Relaxed structures from a DFT study of B on Sn's site in free-standing monolayer 1T-SnS2

They can include metastable forms and reference structures, such as a clean host or a free molecule. Learned potentials proposed many of the starting structures, and made any amorphous part.

A slab (BS72Sn35, charge -1), relaxed in r2SCAN+rVV10:
108
Lattice="21.931 0 0 -10.9655 18.9928 0 0 0 19" pbc="T T F"
S 1.995 1.152 7.858
S 19.934 1.154 7.857
S 10.967 16.686 7.858
S 5.581 1.078 8.078
S 16.351 1.077 8.074
S 0 4.2 8.063
S 3.725 4.294 8.077
S 18.21 4.293 8.075
S 9.109 13.623 8.075
S 12.824 13.623 8.077
S -7.328 16.894 8.065
S 7.329 16.893 8.062
S 9.162 1.054 8.196
S 12.768 1.054 8.194
S 7.348 4.242 8.172
S 10.965 4.224 8.207
S 14.582 4.243 8.168
S -1.825 7.397 8.171
S 1.828 7.397 8.172
S 5.494 7.408 8.195
S 9.141 7.384 8.206
S 12.789 7.384 8.205
S 16.437 7.409 8.192
S 7.297 10.53 8.193
S 10.966 10.508 8.168
S 14.635 10.531 8.193
S -3.651 10.554 8.215
S 0.001 10.558 8.218
S 3.651 10.553 8.215
S -5.472 13.714 8.172
S -1.822 13.714 8.219
S 1.822 13.714 8.218
S 5.473 13.713 8.17
S -3.646 16.877 8.173
S 0 16.878 8.216
S 3.646 16.876 8.17
Sn 3.578 0.091 9.376
Sn 18.353 0.091 9.376
Sn 1.867 3.053 9.375
Sn 20.066 3.051 9.38
Sn 9.256 15.852 9.377
Sn 12.676 15.851 9.38
Sn 7.284 0.011 9.622
Sn 14.648 0.011 9.617
Sn 5.488 3.169 9.569
Sn 16.443 3.169 9.563
Sn 0.001 6.275 9.597
Sn 3.652 6.302 9.62
Sn 18.28 6.301 9.616
Sn 7.334 12.68 9.617
Sn 10.966 12.656 9.564
Sn 14.598 12.68 9.618
Sn -5.53 15.856 9.599
Sn 5.532 15.855 9.596
Sn 10.966 0.003 9.672
Sn 9.138 3.162 9.663
Sn 12.794 3.162 9.661
Sn 7.307 6.333 9.662
Sn 10.966 6.331 9.677
Sn 14.624 6.333 9.659
Sn -1.823 9.481 9.671
Sn 1.824 9.481 9.671
Sn 5.486 9.495 9.671
Sn 9.135 9.499 9.66
Sn 12.796 9.499 9.66
Sn 16.446 9.495 9.67
Sn -3.666 12.673 9.671
Sn 0.001 12.662 9.692
Sn 3.667 12.673 9.67
Sn -1.842 15.832 9.672
Sn 1.843 15.832 9.671
B 0 0.001 10.714
S 0.001 1.834 10.906
S -9.376 18.076 10.905
S 9.376 18.076 10.903
S 3.647 2.106 10.97
S 18.281 2.106 10.969
S -1.802 5.135 10.989
S 1.803 5.134 10.99
S 10.964 14.78 10.97
S -7.419 14.864 10.991
S 7.419 14.864 10.988
S -5.617 17.987 10.991
S 5.618 17.986 10.988
S 7.289 2.117 11.093
S 10.967 2.113 11.139
S 14.643 2.117 11.089
S 5.478 5.254 11.092
S 9.134 5.274 11.134
S 12.798 5.274 11.132
S 16.453 5.254 11.088
S -3.646 8.406 11.118
S 0 8.389 11.111
S 3.647 8.408 11.12
S 7.313 8.441 11.138
S 10.966 8.446 11.132
S 14.619 8.44 11.136
S -5.507 11.631 11.119
S -1.836 11.601 11.142
S 1.837 11.602 11.142
S 5.508 11.632 11.119
S 9.155 11.622 11.089
S 12.776 11.622 11.089
S -3.699 14.798 11.112
S 0.001 14.782 11.143
S 3.701 14.798 11.11
S -1.86 17.947 11.122
S 1.863 17.947 11.119

A slab (BS72Sn35, charge -1), relaxed in r2SCAN+rVV10:
108
Lattice="21.931 0 0 -10.9655 18.9928 0 0 0 19" pbc="T T F"
S 2.148 1.066 7.794
S 19.782 1.067 7.794
S 0 4.161 7.954
S 3.74 4.26 8.042
S 18.191 4.259 8.043
S 5.606 1.024 8.148
S 16.325 1.024 8.148
S -1.833 7.383 8.124
S 1.833 7.383 8.124
S 7.36 4.23 8.185
S 10.965 4.225 8.238
S 14.571 4.23 8.185
S 5.51 7.419 8.179
S 9.149 7.413 8.218
S 12.782 7.413 8.218
S 16.421 7.419 8.18
S -3.656 10.56 8.227
S 0 10.554 8.218
S 3.655 10.56 8.227
S 7.325 10.603 8.234
S 10.966 10.599 8.237
S 14.606 10.603 8.235
S -7.324 16.83 8.22
S 7.324 16.83 8.22
S 9.171 1.042 8.263
S 12.76 1.042 8.263
S -5.479 13.727 8.264
S -1.824 13.712 8.273
S 1.824 13.712 8.273
S 5.479 13.727 8.264
S 9.172 13.822 8.268
S 12.759 13.822 8.268
S -3.639 16.863 8.268
S 0 16.873 8.293
S 3.639 16.863 8.268
S 10.965 17.455 8.605
Sn 1.833 2.971 9.29
Sn 20.098 2.971 9.291
Sn 3.6 0.051 9.482
Sn 18.331 0.051 9.482
Sn 0 6.228 9.522
Sn 5.481 3.153 9.57
Sn 16.45 3.153 9.57
Sn 3.641 6.268 9.576
Sn 18.289 6.268 9.576
Sn 7.302 0.01 9.71
Sn 10.965 0.007 9.75
Sn 14.629 0.01 9.71
Sn 9.138 3.167 9.702
Sn 12.793 3.167 9.702
Sn 7.305 6.334 9.654
Sn 10.965 6.344 9.688
Sn 14.626 6.334 9.655
Sn -1.82 9.45 9.656
Sn 1.82 9.45 9.656
Sn -5.482 9.492 9.674
Sn 5.481 9.492 9.674
Sn 9.138 9.522 9.687
Sn 12.793 9.522 9.687
Sn 0 12.639 9.727
Sn -7.325 12.709 9.714
Sn -3.656 12.653 9.726
Sn 3.656 12.653 9.726
Sn 7.325 12.709 9.714
Sn 10.965 12.715 9.712
Sn -5.494 15.85 9.727
Sn -1.831 15.822 9.748
Sn 1.831 15.822 9.748
Sn 5.493 15.849 9.727
Sn -9.17 15.944 9.762
Sn 9.17 15.944 9.761
B 10.965 18.586 10.268
S 0 1.578 10.579
S -1.779 5.076 10.912
S 1.779 5.076 10.911
S 3.619 2.12 10.968
S 18.311 2.119 10.969
S 7.284 2.142 11.139
S 14.647 2.142 11.139
S 5.466 5.254 11.072
S 9.13 5.299 11.147
S 12.801 5.299 11.147
S 16.465 5.254 11.072
S 0 8.336 11.07
S -3.636 8.367 11.094
S 3.636 8.367 11.094
S 7.307 8.444 11.137
S 14.623 8.444 11.138
S -5.584 17.983 11.108
S 5.583 17.983 11.108
S 10.965 2.135 11.193
S 10.965 8.465 11.152
S -5.489 11.594 11.166
S -1.827 11.555 11.165
S 1.827 11.555 11.164
S 5.489 11.594 11.165
S 9.14 11.631 11.167
S 12.791 11.631 11.167
S -7.325 14.808 11.192
S -3.665 14.766 11.199
S 0 14.751 11.206
S 3.665 14.766 11.199
S 7.325 14.808 11.192
S 10.965 14.806 11.202
S -1.848 17.943 11.204
S 1.848 17.943 11.204
S -9.294 18.08 11.161
S 9.294 18.08 11.162

A slab (BS72Sn35, charge -1), relaxed in r2SCAN+rVV10:
108
Lattice="21.931 0 0 -10.9655 18.9928 0 0 0 19" pbc="T T F"
S 3.714 4.244 7.621
S 5.447 1.05 7.704
S 7.351 4.229 7.731
S 9.156 1.061 7.761
S 11.031 4.221 7.833
S -0.035 4.258 7.843
S 1.786 7.381 7.813
S 5.487 7.402 7.757
S 9.175 7.403 7.806
S -0.041 10.546 7.81
S 3.646 10.556 7.796
S 7.329 10.587 7.838
S -5.515 13.716 7.832
S -1.853 13.711 7.797
S 1.818 13.72 7.81
S -7.36 16.849 7.832
S -3.67 16.871 7.758
S 0.005 16.882 7.791
S 1.546 0.888 7.867
S 12.861 1.054 7.88
S -1.876 7.356 7.926
S 12.846 7.375 7.893
S -3.673 10.539 7.857
S 10.978 10.59 7.882
S 14.62 10.554 7.882
S 5.477 13.744 7.886
S 12.746 13.774 7.922
S 3.68 16.882 7.903
S 14.743 4.183 8.009
S 16.502 7.312 7.984
S 9.162 13.855 8.018
S 16.603 1.03 8.13
S 7.32 16.902 8.112
S 10.94 17.145 8.198
S 20.34 0.815 8.327
S 18.49 4.057 8.325
B -10.916 18.983 8.847
Sn 1.874 3.239 8.959
Sn 3.65 0.01 9.184
Sn 5.495 3.175 9.151
Sn 9.158 3.169 9.232
Sn 3.636 6.349 9.209
Sn 7.32 6.339 9.215
Sn -1.83 15.83 9.241
Sn -3.648 18.988 9.196
Sn 10.988 6.33 9.301
Sn -1.834 9.483 9.334
Sn 1.814 9.499 9.257
Sn 5.472 9.496 9.258
Sn 9.143 9.505 9.302
Sn 12.796 9.498 9.34
Sn -3.667 12.661 9.29
Sn -0.01 12.659 9.261
Sn 3.644 12.659 9.287
Sn 14.605 12.684 9.336
Sn -5.488 15.841 9.267
Sn 1.824 15.828 9.292
Sn 0.013 18.987 9.266
Sn 12.833 3.156 9.361
Sn -0.033 6.305 9.361
Sn 14.657 6.306 9.428
Sn -5.479 9.492 9.359
Sn 7.29 12.668 9.352
Sn 10.939 12.689 9.401
Sn 12.754 15.862 9.414
Sn 3.681 18.975 9.417
Sn -3.61 6.291 9.543
Sn 5.466 15.821 9.452
Sn 16.526 3.11 9.619
Sn 9.062 15.899 9.687
Sn 7.374 18.925 9.765
Sn -1.633 3.052 10.03
S 7.268 2.115 10.648
S 3.555 2.178 10.559
S 5.47 5.257 10.635
S 0.418 0.159 10.722
S 10.914 2.102 10.741
S 1.869 5.167 10.677
S 9.111 5.267 10.708
S 3.656 8.402 10.712
S 7.297 8.414 10.716
S 1.815 11.604 10.729
S -3.659 14.799 10.724
S -0.031 14.771 10.724
S -5.455 17.984 10.68
S -1.856 17.951 10.693
S 12.756 5.277 10.825
S 10.951 8.432 10.777
S 0.053 8.481 10.765
S 14.605 8.467 10.834
S 5.436 11.537 10.76
S -1.828 11.631 10.754
S 9.122 11.565 10.816
S 12.796 11.615 10.814
S -5.494 11.653 10.787
S 3.583 14.72 10.801
S -7.283 14.818 10.8
S 1.744 17.918 10.781
S 14.534 2.091 10.914
S -3.673 8.532 10.856
S 7.208 14.608 10.934
S 11.003 14.765 10.937
S 16.427 5.305 10.992
S 5.305 17.863 10.974
S -8.889 18.001 10.965
S -1.763 5.611 11.083
S 18.113 1.993 11.236
S 8.669 17.614 11.379

A slab (BS72Sn35, charge -1), relaxed in HSE06:
108
Lattice="21.9573 0 0 -10.9787 19.0156 0 0 0 19" pbc="T T F"
S 2.031 1.174 7.842
S 19.924 1.173 7.848
S 10.978 16.667 7.843
S 5.602 1.083 8.091
S 16.356 1.083 8.099
S -0.001 4.212 8.081
S 3.738 4.311 8.092
S 18.219 4.309 8.099
S 9.115 13.624 8.097
S 12.841 13.622 8.094
S -7.333 16.911 8.079
S 7.331 16.911 8.085
S 9.179 1.057 8.227
S 12.781 1.057 8.231
S 10.98 4.232 8.245
S 7.364 4.252 8.199
S 14.594 4.251 8.205
S -1.83 7.411 8.208
S 1.829 7.412 8.206
S 5.504 7.421 8.229
S 9.154 7.393 8.245
S 12.804 7.392 8.247
S 16.453 7.419 8.232
S 7.305 10.54 8.231
S 10.978 10.513 8.202
S 14.652 10.538 8.229
S -5.476 13.726 8.205
S 5.476 13.727 8.209
S -3.646 16.894 8.203
S 3.647 16.895 8.21
S -3.655 10.567 8.258
S 0 10.573 8.265
S 3.655 10.568 8.26
S -1.822 13.729 8.263
S 1.823 13.73 8.266
S 0.001 16.897 8.258
Sn 3.589 0.096 9.362
Sn 18.369 0.096 9.371
Sn 1.876 3.06 9.363
Sn 20.083 3.059 9.37
Sn 9.267 15.862 9.368
Sn 12.689 15.86 9.364
Sn 7.294 0.012 9.629
Sn 14.663 0.012 9.636
Sn 5.497 3.174 9.568
Sn 16.461 3.174 9.575
Sn 0 6.282 9.612
Sn 3.657 6.312 9.632
Sn 18.301 6.311 9.635
Sn 7.342 12.693 9.635
Sn 10.978 12.668 9.572
Sn 14.615 12.693 9.632
Sn -5.539 15.876 9.608
Sn 5.539 15.875 9.616
Sn 10.979 0.004 9.693
Sn 9.149 3.166 9.681
Sn 12.808 3.166 9.684
Sn 7.316 6.341 9.681
Sn 10.979 6.339 9.704
Sn 14.641 6.341 9.685
Sn -1.826 9.493 9.699
Sn 1.826 9.493 9.699
Sn 5.492 9.506 9.695
Sn 9.145 9.509 9.683
Sn 12.811 9.509 9.683
Sn 16.465 9.506 9.695
Sn -3.671 12.689 9.697
Sn 0 12.677 9.728
Sn 3.671 12.688 9.701
Sn -1.845 15.851 9.697
Sn 1.845 15.851 9.7
B 0.001 -0.001 10.684
S 0.002 1.831 10.87
S 3.65 2.107 10.947
S -9.393 18.101 10.867
S 9.394 18.1 10.872
S 18.307 2.108 10.956
S -1.805 5.135 10.979
S 1.807 5.133 10.976
S 10.979 14.8 10.951
S -7.436 14.885 10.975
S 7.437 14.884 10.98
S -5.629 18.014 10.974
S 5.629 18.013 10.982
S 7.293 2.12 11.086
S 10.977 2.116 11.145
S 14.663 2.121 11.093
S 5.483 5.256 11.087
S 9.143 5.279 11.141
S 12.813 5.279 11.143
S 16.474 5.258 11.093
S -3.652 8.415 11.127
S 0 8.395 11.119
S 3.652 8.414 11.126
S 7.322 8.449 11.146
S 10.978 8.457 11.142
S 14.635 8.451 11.147
S -5.518 11.647 11.125
S 5.518 11.646 11.128
S 9.168 11.638 11.091
S 12.79 11.639 11.089
S -3.709 14.819 11.116
S 3.708 14.818 11.122
S -1.867 17.972 11.124
S 1.865 17.972 11.128
S -1.841 11.615 11.157
S 1.84 11.615 11.158
S -0.001 14.803 11.157

A slab (BS72Sn35, charge -1), relaxed in HSE06:
108
Lattice="21.9573 0 0 -10.9787 19.0156 0 0 0 19" pbc="T T F"
S 2.181 1.078 7.79
S 19.775 1.08 7.793
S -0.001 4.163 7.971
S 3.754 4.27 8.059
S 18.203 4.27 8.064
S -1.837 7.393 8.15
S 1.835 7.393 8.146
S 5.628 1.03 8.17
S 16.329 1.032 8.173
S 7.375 4.24 8.214
S 14.583 4.24 8.218
S 5.52 7.431 8.202
S 9.163 7.425 8.247
S 12.796 7.425 8.25
S 16.438 7.431 8.209
S -0.001 10.569 8.246
S -7.33 16.849 8.244
S 7.331 16.852 8.243
S 9.186 1.047 8.299
S 12.771 1.048 8.3
S 10.979 4.234 8.274
S -3.66 10.576 8.257
S 3.659 10.577 8.252
S 7.334 10.619 8.258
S 10.98 10.616 8.262
S 14.624 10.619 8.262
S -5.484 13.747 8.294
S -1.826 13.732 8.307
S 1.825 13.732 8.305
S 5.484 13.749 8.29
S 9.182 13.842 8.29
S 12.777 13.842 8.293
S -3.641 16.887 8.302
S -0.001 16.897 8.331
S 3.64 16.888 8.301
S 10.981 17.46 8.612
Sn 1.839 2.971 9.283
Sn 20.118 2.971 9.287
Sn 3.61 0.056 9.477
Sn 18.347 0.057 9.48
Sn 0 6.233 9.526
Sn 5.489 3.16 9.575
Sn 16.468 3.16 9.58
Sn 3.647 6.277 9.579
Sn 18.311 6.277 9.585
Sn 7.313 0.016 9.727
Sn 14.644 0.016 9.728
Sn 9.149 3.176 9.722
Sn 12.808 3.176 9.724
Sn 7.314 6.346 9.666
Sn 14.643 6.346 9.671
Sn 10.978 6.357 9.706
Sn -5.488 9.506 9.688
Sn -1.822 9.462 9.668
Sn 1.822 9.462 9.665
Sn 5.488 9.506 9.681
Sn 9.149 9.538 9.696
Sn 12.808 9.538 9.699
Sn -7.332 12.728 9.725
Sn -3.66 12.671 9.742
Sn 0 12.656 9.744
Sn 3.66 12.671 9.738
Sn 7.333 12.728 9.72
Sn 10.979 12.736 9.718
Sn -5.499 15.872 9.743
Sn 5.499 15.872 9.74
Sn 10.978 0.011 9.773
Sn -1.833 15.844 9.77
Sn 1.833 15.844 9.768
Sn -9.179 15.966 9.77
Sn 9.18 15.967 9.767
B 10.98 18.6 10.246
S 0.001 1.571 10.542
S -1.782 5.079 10.897
S 1.784 5.079 10.893
S 3.623 2.122 10.954
S 18.334 2.122 10.958
S 14.665 2.149 11.141
S 7.291 2.15 11.138
S 5.471 5.264 11.064
S 9.139 5.312 11.148
S 16.486 5.264 11.07
S 0.001 8.345 11.062
S -3.64 8.378 11.089
S 3.641 8.378 11.084
S 7.316 8.46 11.132
S 14.641 8.46 11.137
S -5.593 18.011 11.101
S 5.592 18.01 11.101
S -9.312 18.105 11.14
S 9.313 18.105 11.139
S 10.977 2.143 11.2
S 12.816 5.312 11.151
S 10.978 8.484 11.15
S -5.496 11.611 11.163
S -1.828 11.57 11.164
S 1.83 11.569 11.161
S 5.497 11.611 11.158
S 9.151 11.652 11.158
S 12.805 11.652 11.16
S -7.334 14.83 11.189
S -3.67 14.786 11.202
S 0.001 14.77 11.21
S 3.671 14.786 11.198
S 7.335 14.83 11.185
S 10.978 14.831 11.191
S -1.852 17.969 11.21
S 1.851 17.968 11.209

A slab (BS72Sn35, charge -2, net moment 1 μB), relaxed in r2SCAN+rVV10:
108
Lattice="21.931 0 0 -10.9655 18.9928 0 0 0 19" pbc="T T F"
S 1.961 1.133 7.878
S 19.968 1.134 7.882
S -0.001 4.252 7.964
S 5.559 1.048 8.064
S 16.371 1.047 8.072
S 7.329 4.22 8.127
S 14.601 4.219 8.132
S 3.678 4.252 8.062
S 18.251 4.252 8.067
S -1.836 7.423 8.065
S 1.834 7.423 8.063
S 5.494 7.408 8.12
S 16.435 7.407 8.123
S -3.661 10.565 8.127
S 0 10.581 8.113
S 3.66 10.567 8.128
S -1.821 13.731 8.145
S 1.822 13.731 8.148
S -7.34 16.813 8.118
S 7.337 16.811 8.128
S -3.648 16.881 8.141
S 3.649 16.88 8.148
S 9.15 1.05 8.158
S 12.782 1.05 8.162
S 10.966 4.218 8.161
S 9.146 7.387 8.158
S 12.783 7.387 8.159
S 10.964 10.539 8.167
S 7.317 10.56 8.154
S 14.612 10.559 8.153
S -5.499 13.725 8.155
S 5.497 13.725 8.162
S 9.134 13.719 8.166
S 12.792 13.719 8.161
S 0.001 16.882 8.164
S 10.962 17.153 8.483
Sn 3.557 0.08 9.375
Sn 18.376 0.08 9.382
Sn -1.744 3.045 9.443
Sn 1.743 3.044 9.44
Sn 5.437 3.163 9.539
Sn 16.493 3.162 9.546
Sn -3.629 6.303 9.542
Sn 0 6.279 9.505
Sn 3.628 6.303 9.539
Sn 7.278 0.013 9.602
Sn 10.965 0.008 9.636
Sn 14.653 0.012 9.61
Sn 9.124 3.16 9.617
Sn 12.805 3.16 9.62
Sn 7.291 6.319 9.604
Sn 10.964 6.321 9.628
Sn 14.638 6.319 9.608
Sn -5.47 9.487 9.6
Sn -1.821 9.48 9.565
Sn 1.82 9.48 9.564
Sn 5.468 9.486 9.6
Sn 9.13 9.485 9.629
Sn 12.798 9.485 9.629
Sn 10.964 12.649 9.64
Sn -7.303 12.652 9.624
Sn -3.653 12.666 9.61
Sn 0 12.662 9.603
Sn 3.652 12.665 9.614
Sn 7.301 12.651 9.629
Sn -1.831 15.835 9.619
Sn 1.832 15.835 9.624
Sn -5.483 15.854 9.606
Sn 5.482 15.854 9.616
Sn -9.092 15.787 9.666
Sn 9.09 15.785 9.675
B 10.967 17.956 10.159
S -1.831 5.247 10.948
S 1.831 5.246 10.945
S 3.634 2.096 10.97
S 18.298 2.096 10.976
S 0.001 2.188 10.952
S 5.465 5.261 11.036
S 16.465 5.262 11.04
S -3.646 8.431 11.034
S 0 8.422 11.007
S 3.644 8.43 11.032
S -9.361 17.988 11.045
S -5.586 17.967 11
S 5.586 17.967 11.008
S 7.279 2.124 11.054
S 10.964 2.125 11.095
S 14.65 2.124 11.06
S 9.133 5.275 11.082
S 12.795 5.275 11.085
S 7.299 8.44 11.079
S 10.964 8.436 11.095
S 14.63 8.441 11.08
S -5.485 11.598 11.08
S -1.819 11.594 11.059
S 1.817 11.593 11.06
S 5.483 11.595 11.083
S 9.119 11.589 11.098
S 12.811 11.591 11.096
S 10.968 14.736 11.114
S -7.278 14.756 11.113
S -3.662 14.79 11.08
S -0.001 14.772 11.082
S 3.661 14.788 11.087
S 7.276 14.753 11.122
S -1.863 17.944 11.085
S 1.86 17.945 11.089
S 9.365 17.991 11.05

A slab (BS72Sn35, charge -2, net moment 1 μB), relaxed in r2SCAN+rVV10:
108
Lattice="21.931 0 0 -10.9655 18.9928 0 0 0 19" pbc="T T F"
S 2.136 1.062 7.797
S 19.798 1.07 7.791
S -0.002 4.171 7.95
S 3.74 4.265 8.039
S 18.204 4.266 8.032
S 5.603 1.027 8.14
S 16.334 1.021 8.132
S -1.832 7.375 8.111
S 1.837 7.383 8.113
S 9.168 1.039 8.242
S 12.765 1.045 8.238
S 7.352 4.24 8.171
S 10.972 4.238 8.217
S 14.569 4.241 8.165
S 5.507 7.41 8.168
S 9.15 7.418 8.205
S 12.782 7.409 8.202
S 16.425 7.421 8.166
S -3.663 10.569 8.212
S 0.009 10.562 8.199
S 3.649 10.569 8.209
S 7.334 10.616 8.223
S 10.958 10.614 8.228
S 14.616 10.617 8.224
S 1.825 13.704 8.248
S 5.486 13.732 8.248
S -7.33 16.841 8.217
S 7.32 16.84 8.208
S 3.653 16.874 8.244
S -5.482 13.724 8.254
S -1.824 13.714 8.253
S 9.173 13.814 8.263
S 12.759 13.829 8.268
S -3.636 16.873 8.252
S -0.007 16.884 8.266
S 10.976 17.474 8.611
Sn 1.834 2.975 9.294
Sn 20.104 2.975 9.29
Sn 3.6 0.055 9.48
Sn 18.339 0.052 9.473
Sn 0.004 6.234 9.517
Sn 5.483 3.156 9.564
Sn 16.453 3.156 9.554
Sn 3.643 6.274 9.572
Sn 7.306 6.339 9.644
Sn 14.627 6.339 9.639
Sn 18.293 6.273 9.565
Sn -1.818 9.454 9.643
Sn 1.824 9.454 9.642
Sn 7.303 0.014 9.697
Sn 10.969 0.01 9.725
Sn 14.633 0.013 9.689
Sn 9.14 3.172 9.684
Sn 12.796 3.171 9.68
Sn 10.967 6.35 9.673
Sn -5.48 9.496 9.663
Sn 5.484 9.497 9.664
Sn 9.14 9.527 9.679
Sn 12.794 9.528 9.678
Sn 0.003 12.643 9.706
Sn -7.324 12.714 9.71
Sn -3.654 12.657 9.712
Sn 3.66 12.658 9.708
Sn 7.327 12.713 9.706
Sn 10.967 12.72 9.712
Sn -1.828 15.825 9.728
Sn 1.834 15.825 9.724
Sn -5.492 15.854 9.723
Sn 5.497 15.853 9.713
Sn 9.174 15.948 9.762
Sn -9.17 15.951 9.766
B 10.969 18.597 10.274
S 0.002 1.589 10.587
S -1.778 5.083 10.907
S 1.787 5.096 10.915
S 3.632 2.119 10.97
S 18.318 2.119 10.96
S 7.284 2.14 11.127
S 14.644 2.14 11.12
S 5.469 5.258 11.066
S 9.135 5.308 11.134
S 12.803 5.301 11.13
S 16.467 5.261 11.058
S 0.01 8.336 11.061
S -3.641 8.365 11.085
S 3.631 8.365 11.087
S 7.319 8.441 11.131
S 14.635 8.439 11.129
S 10.961 8.459 11.145
S 1.828 11.562 11.147
S -5.574 17.997 11.105
S 5.582 17.989 11.095
S 10.977 2.131 11.173
S -5.485 11.599 11.158
S -1.821 11.571 11.151
S 5.493 11.613 11.157
S 9.14 11.635 11.164
S 12.795 11.644 11.166
S -0.004 14.749 11.186
S -7.328 14.808 11.193
S -3.65 14.764 11.188
S 3.674 14.766 11.183
S 7.317 14.805 11.188
S 10.978 14.802 11.209
S -1.843 17.947 11.185
S 1.852 17.958 11.182
S -9.292 18.091 11.169
S 9.295 18.101 11.162

A slab (BS72Sn35, charge -2, net moment 1 μB), relaxed in r2SCAN+rVV10:
108
Lattice="21.931 0 0 -10.9655 18.9928 0 0 0 19" pbc="T T F"
S 1.984 1.15 7.849
S 19.948 1.151 7.85
S 10.967 16.693 7.854
S 5.585 1.077 8.072
S 16.349 1.077 8.072
S 0.001 4.195 8.054
S 3.724 4.294 8.07
S 18.21 4.294 8.07
S 9.103 13.624 8.072
S 12.83 13.625 8.072
S -7.325 16.883 8.058
S 7.328 16.884 8.058
S 9.155 1.057 8.193
S 12.779 1.057 8.193
S 7.351 4.232 8.165
S 10.967 4.224 8.205
S 14.582 4.232 8.165
S -1.836 7.402 8.169
S 1.838 7.403 8.169
S 5.486 7.411 8.192
S 9.152 7.386 8.203
S 12.781 7.386 8.203
S 16.447 7.412 8.192
S -3.651 10.543 8.215
S 3.653 10.543 8.216
S 7.298 10.531 8.193
S 10.967 10.496 8.164
S 14.636 10.531 8.192
S 0.002 10.559 8.221
S -5.483 13.717 8.169
S -1.809 13.718 8.22
S 1.812 13.718 8.22
S 5.485 13.717 8.169
S -3.644 16.876 8.17
S 0.001 16.866 8.217
S 3.648 16.876 8.17
Sn 3.575 0.089 9.368
Sn 18.358 0.089 9.37
Sn 1.866 3.052 9.368
Sn 20.068 3.052 9.368
Sn 9.256 15.85 9.371
Sn 12.678 15.849 9.372
Sn 7.284 0.008 9.619
Sn 14.65 0.008 9.619
Sn 5.488 3.168 9.562
Sn 16.446 3.168 9.561
Sn 0.001 6.276 9.598
Sn 3.65 6.302 9.617
Sn 18.283 6.302 9.617
Sn 7.333 12.681 9.617
Sn 10.967 12.654 9.561
Sn 14.601 12.681 9.617
Sn -5.528 15.856 9.599
Sn 5.531 15.855 9.6
Sn 10.967 0.001 9.674
Sn 9.139 3.16 9.661
Sn 12.795 3.16 9.661
Sn 7.308 6.332 9.66
Sn 10.967 6.33 9.676
Sn 14.626 6.332 9.66
Sn -5.483 9.495 9.672
Sn -1.823 9.482 9.674
Sn 1.825 9.482 9.675
Sn 5.486 9.495 9.673
Sn 9.136 9.497 9.659
Sn 12.798 9.497 9.659
Sn -3.665 12.673 9.675
Sn 0.001 12.662 9.699
Sn 3.668 12.673 9.675
Sn -1.842 15.832 9.676
Sn 1.844 15.832 9.675
B -10.964 18.989 10.712
S 0.001 1.83 10.899
S -9.377 18.072 10.903
S 9.38 18.072 10.903
S 3.646 2.112 10.964
S 18.288 2.113 10.964
S -1.811 5.128 10.989
S 1.813 5.128 10.989
S 10.967 14.79 10.966
S -7.421 14.865 10.989
S 7.424 14.865 10.988
S -5.605 17.983 10.992
S 5.608 17.983 10.992
S 7.287 2.116 11.089
S 10.967 2.124 11.142
S 14.647 2.116 11.089
S 5.468 5.247 11.09
S 16.465 5.247 11.089
S 9.143 5.269 11.135
S 12.791 5.269 11.135
S -3.646 8.405 11.122
S 0.001 8.398 11.116
S 3.648 8.405 11.122
S 10.967 8.446 11.133
S 7.314 8.451 11.141
S 14.62 8.451 11.14
S -5.52 11.627 11.124
S 5.523 11.628 11.125
S 9.151 11.622 11.089
S 12.783 11.622 11.089
S -3.702 14.811 11.118
S 0.001 14.783 11.149
S 3.705 14.811 11.118
S -1.874 17.944 11.126
S 1.878 17.944 11.125
S -1.823 11.595 11.151
S 1.826 11.595 11.151
